Relaxed surfaces of ZrW2O8 (P213)

Miller indices refer to the conventional cell with roughly a = 9.2 Å. A slab's termination, or an adsorbate's site, needn't be the most stable one. Unless it was free, the lattice is the bulk crystal's, which may come from another functional.

A (100) slab (64 O, 16 W and 8 Zr atoms), relaxed in r2SCAN:
88
Lattice="9.2097 0 0 0 9.2097 0 0 0 34.2337" pbc="T T F"
O 1.307 6.086 7.401
O 4.154 0.771 7.719
O 2.913 7.834 8.797
W 1.74 6.553 8.977
W 3.616 0.832 9.329
O 1.769 0.847 9.608
O 0.401 7.611 9.727
O 4.087 2.582 9.78
O 2.811 5.227 9.763
O 0.144 4.965 10.033
Zr 4.498 4.455 10.41
O 4.649 9.116 10.445
Zr 0.095 0.185 10.511
O 6.601 4.127 10.495
O 5.197 6.471 10.495
O 7.288 8.921 10.527
O 8.707 2.23 10.573
W 8.319 3.926 10.964
W 6.123 7.768 11.36
O 7.312 6.741 12.083
O 2.229 2.097 12.319
O 4.074 4.128 12.322
O 0.567 8.816 12.389
O 8.609 4.109 12.738
O 5.356 8.399 12.921
W 3.174 2.98 13.44
W 0.969 8.128 14.004
O 0.532 6.404 14.108
O 4.159 1.654 14.178
O 2.714 8.338 14.278
O 1.864 3.746 14.424
Zr 9.15 4.441 14.727
Zr 4.704 8.936 14.737
O 4.449 4.245 14.94
O 0.067 9.034 15.173
O 8.685 2.516 15.313
O 7.198 4.994 15.317
O 6.573 0.312 15.381
O 5.101 6.996 15.483
W 5.506 5.291 15.841
W 7.768 1.31 16.313
O 0.541 5.081 16.589
O 3.941 0.359 16.661
O 2.473 6.945 17.024
O 6.737 2.341 17.21
O 8.669 0.476 17.644
O 5.268 4.963 17.572
W 1.441 5.915 17.921
W 3.703 0.686 18.393
O 4.109 2.392 18.75
O 2.012 0.389 18.916
O 2.637 4.917 18.852
O 0.524 7.121 18.92
O 9.142 4.429 19.06
O 4.761 8.85 19.294
Zr 4.505 4.331 19.497
Zr 0.059 9.046 19.507
O 7.345 8.35 19.81
O 6.496 3.733 19.955
O 8.678 1.799 20.126
O 5.051 6.259 20.056
W 8.241 3.524 20.229
W 6.035 7.585 20.794
O 3.854 3.794 21.313
O 0.6 8.714 21.496
O 8.643 4.211 21.845
O 6.98 6.701 21.914
O 5.136 8.733 21.911
O 1.897 2.136 22.151
W 3.087 3.163 22.873
W 0.89 8.531 23.27
O 4.013 1.867 23.739
O 1.922 4.316 23.706
Zr 9.115 4.79 23.723
O 0.502 6.835 23.661
O 2.609 8.732 23.739
O 4.56 4.511 23.788
Zr 4.712 9.06 23.824
O 9.066 0.361 24.2
O 6.398 0.622 24.471
O 8.808 3.006 24.507
O 5.122 7.187 24.454
O 7.441 5.452 24.626
W 5.593 5.437 24.905
W 7.469 1.948 25.257
O 6.297 3.23 25.437
O 5.056 5.376 26.515
O 7.903 1.481 26.832

A (100) slab (96 O, 24 W and 12 Zr atoms), relaxed in r2SCAN:
132
Lattice="9.2097 0 0 0 9.2097 0 0 0 43.4434" pbc="T T F"
O 1.28 6.15 7.397
O 4.131 0.847 7.678
O 2.939 7.885 8.75
W 1.782 6.594 8.96
W 3.635 0.871 9.303
O 1.796 0.87 9.635
O 2.871 5.259 9.699
O 4.114 2.612 9.778
O 0.476 7.617 9.803
O 0.185 4.961 10.01
Zr 4.538 4.486 10.396
O 4.701 9.146 10.378
O 6.639 4.156 10.497
O 5.233 6.501 10.519
O 7.331 8.934 10.538
Zr 0.131 0.201 10.556
O 8.734 2.237 10.599
W 8.36 3.942 10.96
W 6.131 7.821 11.38
O 7.292 6.824 12.183
O 2.219 2.141 12.346
O 4.078 4.167 12.301
O 0.548 8.858 12.456
O 8.662 4.174 12.724
O 5.307 8.496 12.893
W 3.181 3.04 13.441
W 0.974 8.188 14.07
O 4.153 1.725 14.212
O 0.557 6.457 14.194
O 2.717 8.43 14.306
O 1.895 3.831 14.433
Zr 9.175 4.493 14.729
Zr 4.703 9.007 14.736
O 4.471 4.3 14.91
O 8.696 2.556 15.231
O 7.22 5.072 15.244
O 0.085 9.096 15.243
O 6.604 0.355 15.278
O 5.112 7.051 15.419
W 5.537 5.358 15.782
W 7.724 1.403 16.236
O 4.076 0.371 16.741
O 0.464 4.974 16.687
O 2.351 6.914 16.844
O 6.637 2.47 17.019
O 5.333 5.077 17.529
O 8.544 0.606 17.636
W 1.401 5.949 17.895
W 3.716 0.802 18.436
O 4.089 2.53 18.745
O 1.989 0.487 18.813
O 2.695 5.078 18.831
O 0.47 7.234 18.777
Zr 4.582 4.481 19.412
O 0.054 4.59 19.351
Zr 0.038 9.143 19.433
O 4.703 9.035 19.479
O 6.543 3.848 19.944
O 7.342 8.501 19.904
O 5.07 6.393 20.011
O 8.699 1.877 20.11
W 8.264 3.589 20.361
W 6.08 7.629 20.87
O 3.982 4.016 21.313
O 0.66 8.613 21.365
O 2.154 2.018 21.59
O 7.056 6.623 21.853
O 8.55 4.008 22.078
O 5.228 8.621 22.13
W 3.129 3.025 22.573
W 0.946 8.194 23.082
O 0.511 6.482 23.333
O 4.14 1.788 23.432
O 1.868 3.896 23.539
O 2.667 8.453 23.5
O 4.507 4.43 23.964
Zr 9.172 4.539 24.011
Zr 4.628 9.086 24.032
O 9.156 9.195 24.093
O 6.514 0.473 24.612
O 7.221 5.092 24.63
O 8.74 2.629 24.666
O 5.121 7.135 24.698
W 5.494 5.407 25.008
W 7.808 1.344 25.549
O 0.666 5.211 25.808
O 3.876 0.472 25.914
O 2.573 7.075 26.424
O 6.859 2.309 26.6
O 5.133 4.976 26.703
O 8.745 0.369 26.756
W 1.486 6.008 27.207
W 3.673 0.753 27.662
O 4.098 2.446 28.024
O 1.99 0.467 28.199
O 9.124 4.492 28.201
O 2.606 4.96 28.165
O 0.514 7.161 28.213
O 4.739 8.905 28.533
Zr 4.507 4.402 28.707
Zr 0.035 9.098 28.715
O 7.314 8.436 29.011
O 6.492 3.825 29.138
O 8.653 1.853 29.249
O 5.057 6.33 29.232
W 8.236 3.583 29.373
W 6.029 7.644 30.003
O 3.903 3.891 30.55
O 0.547 8.779 30.719
O 8.661 4.254 30.988
O 6.991 6.745 31.098
O 5.132 8.771 31.142
O 1.918 2.219 31.261
W 3.079 3.216 32.064
W 0.85 8.547 32.484
O 0.476 6.842 32.845
O 3.976 1.896 32.924
O 1.879 4.329 32.906
Zr 9.079 4.806 32.887
O 2.57 8.761 32.946
Zr 4.671 9.091 33.047
O 4.509 4.541 33.065
O 9.024 0.356 33.433
O 8.734 3.012 33.64
O 6.339 0.655 33.744
O 5.096 7.217 33.665
O 7.413 5.475 33.808
W 5.575 5.476 34.14
W 7.428 1.989 34.483
O 6.271 3.28 34.694
O 5.079 5.452 35.765
O 7.929 1.545 36.046

A (111) slab (64 O, 16 W and 8 Zr atoms), relaxed in r2SCAN with the first 39 atoms held:
88
Lattice="13.0245 0 0 6.5122 11.2795 0 0 0 27.4506" pbc="T T F"
O 13.079 5.742 11.587
O 11.458 8.361 11.587
O 14.537 8.456 11.587
O 11.197 3.63 12.192
O 17.307 7.882 12.192
O 10.569 11.047 12.192
O 5.552 2.281 12.3
O 8.273 3.668 12.3
O 5.711 5.331 12.3
O 14.015 3.251 12.817
O 8.832 8.796 12.817
O 16.226 10.512 12.817
W 4.554 1.131 13.237
W 9.768 3.379 13.237
W 5.214 6.77 13.237
O 13.024 7.52 13.621
O 9.768 1.743 13.815
O 3.137 1.948 13.815
O 6.631 7.588 13.815
O 5.486 0.516 14.633
W 14.214 3.073 14.61
O 9.835 4.493 14.633
O 4.216 6.271 14.633
W 8.578 8.713 14.61
W 16.281 10.774 14.61
O 6.512 3.76 14.841
O 12.816 3.88 15.181
O 16.281 9.159 15.181
O 9.977 9.52 15.181
O 11.335 0.106 15.287
O 0.936 1.41 15.287
O 7.265 9.763 15.287
O 8.256 0.137 15.376
O 2.503 4.061 15.376
O 8.778 7.081 15.376
W 13.024 7.52 15.356
O 11.596 6.618 15.941
O 14.52 6.733 15.941
O 12.958 9.208 15.941
O 8.702 1.22 7.644
O 3.218 3.133 7.644
O 7.617 6.926 7.644
O 0 0 8.363
W 8.75 1.229 9.346
W 3.202 3.087 9.346
W 7.585 6.963 9.346
O 13.024 7.52 9.506
O 3.169 1.428 9.839
O 10.203 2.031 9.839
O 6.164 7.821 9.839
O 7.315 2.194 10.003
O 4.755 3.848 10.003
O 14.661 3.902 9.979
O 7.467 5.238 10.003
O 9.074 7.911 9.979
O 15.339 10.745 9.979
W 0 0 10.056
O 12.952 1.715 10.636
O 18.087 10.359 10.636
O 8.034 10.484 10.636
Zr 6.512 3.76 10.99
Zr 13.081 3.699 11.176
W 13.024 7.52 11.205
Zr 9.688 9.381 11.176
Zr 16.305 9.478 11.176
Zr 9.836 5.611 16.384
Zr 16.272 5.712 16.384
Zr 12.966 11.236 16.384
W 6.512 3.76 16.541
Zr 0 0 16.627
O 6.535 2.001 17.007
O 4.978 4.62 17.007
O 8.024 4.659 17.007
O 11.064 4.475 17.483
O 16.641 7.344 17.483
O 11.368 10.74 17.483
O 12.684 1.819 17.574
O 18.132 10.076 17.574
O 8.257 10.665 17.574
O 14.144 4.461 17.67
O 9.816 8.08 17.67
O 15.114 10.018 17.67
W 12.641 3.607 18.042
W 16.605 9.144 18.042
W 9.828 9.809 18.042
O 12.535 3.609 19.735
O 16.656 9.051 19.735
O 9.883 9.899 19.735

A (110) slab (64 O, 16 W and 8 Zr atoms), relaxed in r2SCAN with the first 54 atoms held:
88
Lattice="9.2097 0 0 0 13.0245 0 0 0 31.518" pbc="T T F"
O 4.111 5 11.811
O 4.034 8.079 11.866
W 3.144 6.512 12.065
O 8.596 7.539 12.37
O 0.494 12.088 12.387
O 3.991 2.23 12.636
O 5.099 10.705 12.619
W 7.749 3.256 12.941
O 8.639 1.689 13.14
O 8.716 4.768 13.195
O 1.895 6.458 13.378
O 4.521 6.512 14.012
W 3.687 1.298 14.131
Zr 9.195 6.533 14.131
O 7.055 9.56 14.131
W 6.066 10.958 14.131
O 7.314 12.271 14.077
O 4.689 12.906 14.131
Zr 0.015 0 14.152
O 1.971 0.801 14.198
O 6.76 3.256 14.34
O 7.239 6.579 14.932
O 0.519 8.34 15.091
O 0.613 11.264 15.158
W 5.523 6.512 15.429
O 4.086 2.296 15.56
O 5.176 10.759 15.698
O 0.571 5.521 15.82
O 8.69 0.96 15.958
W 0.918 9.768 16.089
O 5.218 5.017 16.361
O 5.124 7.941 16.427
O 2.634 9.702 16.586
O 2.155 0 17.178
O 6.576 2.455 17.32
W 8.292 1.958 17.387
Zr 4.62 3.256 17.366
O 0.084 3.375 17.387
O 2.71 4.009 17.442
W 1.461 5.322 17.387
O 2.45 6.721 17.387
Zr 4.59 9.747 17.387
O 9.126 9.768 17.506
O 6.5 9.823 18.14
O 4.111 11.512 18.323
O 4.034 1.567 18.378
W 3.144 0 18.577
O 8.596 1.027 18.882
O 0.494 5.576 18.899
O 5.099 4.193 19.131
O 3.991 8.742 19.148
W 7.749 9.768 19.453
O 8.639 8.202 19.652
O 8.716 11.281 19.707
O 4.14 0.42 8
O 0.457 11.967 9.373
O 8.621 7.567 9.521
W 4.16 0.396 9.694
O 3.344 2.251 9.911
O 4.788 11.666 9.981
O 5.583 1.306 10.398
O 6.435 8.984 10.642
O 2.163 6.513 10.674
O 2.589 10.239 10.665
O 2.594 12.882 10.723
W 1.276 11.546 10.8
W 8.189 8.486 10.882
Zr 4.589 9.884 10.909
Zr 4.647 3.126 10.972
O 0.002 9.937 10.966
O 6.71 3.437 11.495
O 2.106 12.844 20.023
Zr 0.042 0.13 20.546
O 4.606 6.343 20.552
Zr 9.194 6.396 20.609
W 3.585 7.794 20.636
W 5.881 4.734 20.718
O 7.199 3.398 20.795
O 6.768 9.768 20.844
O 7.194 6.042 20.853
O 1.831 7.296 20.876
O 0.978 1.95 21.12
O 0.183 4.615 21.537
O 7.949 1.005 21.607
W 8.765 2.86 21.824
O 4.016 8.714 21.997
O 5.061 4.314 22.145
O 8.745 2.836 23.518
